Relaxed surfaces of Hg2PdAg2F18 (P-3)

Miller indices refer to the conventional cell with roughly a = 5.1 Å, c = 14.5 Å. A slab's termination, or an adsorbate's site, needn't be the most stable one. Unless it was free, the lattice is the bulk crystal's, which may come from another functional.

A (0001) slab (2 Ag, 18 F, 2 Hg and 1 Pd atoms), relaxed in r2SCAN:
23
Lattice="5.1356 0 0 -2.5678 4.4475 0 0 0 26.32" pbc="T T F"
F 0.841 1.683 7.211
F -1.53 2.878 7.211
F 0.69 4.334 7.211
Ag 0 2.965 8.267
F -0.687 1.566 9.43
F 1.555 3.07 9.43
F -0.868 4.259 9.43
Hg 2.568 1.483 10.709
F 0.697 1.395 12.042
F -1.708 3.146 12.042
F 1.011 4.354 12.042
Pd 0 0 13.16
F 1.557 0.094 14.278
F 4.276 1.301 14.278
F 1.87 3.053 14.278
Hg 0 2.965 15.611
F 3.436 0.188 16.89
F 1.013 1.378 16.89
F 3.255 2.882 16.89
Ag 2.568 1.483 18.053
F 1.878 0.114 19.109
F 4.098 1.57 19.109
F 1.727 2.764 19.109

A (0001) slab (4 Ag, 36 F, 4 Hg and 2 Pd atoms), relaxed in r2SCAN with the first 24 atoms held:
46
Lattice="5.1356 0 0 -2.5678 4.4475 0 0 0 40.6909" pbc="T T F"
Pd 0 0 13.16
F 1.555 0.101 14.278
F 4.27 1.297 14.278
F 1.878 3.05 14.278
Hg 0 2.965 15.601
F 3.415 0.174 16.9
F 1.011 1.403 16.9
F 3.278 2.871 16.9
Ag 2.568 1.483 18.063
F 1.841 0.132 19.12
F 4.101 1.529 19.12
F 1.761 2.787 19.12
F 0.807 1.66 21.571
F -1.533 2.919 21.571
F 0.727 4.316 21.571
Ag 0 2.965 22.628
F -0.71 1.577 23.791
F 1.557 3.044 23.791
F -0.847 4.274 23.791
Hg 2.568 1.483 25.09
F 0.69 1.398 26.413
F -1.703 3.151 26.413
F 1.012 4.346 26.413
Pd 0 0 27.531
F 0.841 1.683 7.211
F -1.53 2.878 7.211
F 0.69 4.334 7.211
Ag 0 2.965 8.267
F -0.687 1.566 9.43
F 1.555 3.07 9.43
F -0.868 4.259 9.43
Hg 2.568 1.483 10.709
F 0.697 1.395 12.042
F -1.708 3.146 12.042
F 1.011 4.354 12.042
F 1.557 0.094 28.649
F 4.276 1.301 28.649
F 1.87 3.053 28.649
Hg 0 2.965 29.982
F 3.436 0.188 31.261
F 1.013 1.378 31.261
F 3.255 2.882 31.261
Ag 2.568 1.483 32.424
F 1.878 0.114 33.48
F 4.098 1.57 33.48
F 1.727 2.764 33.48
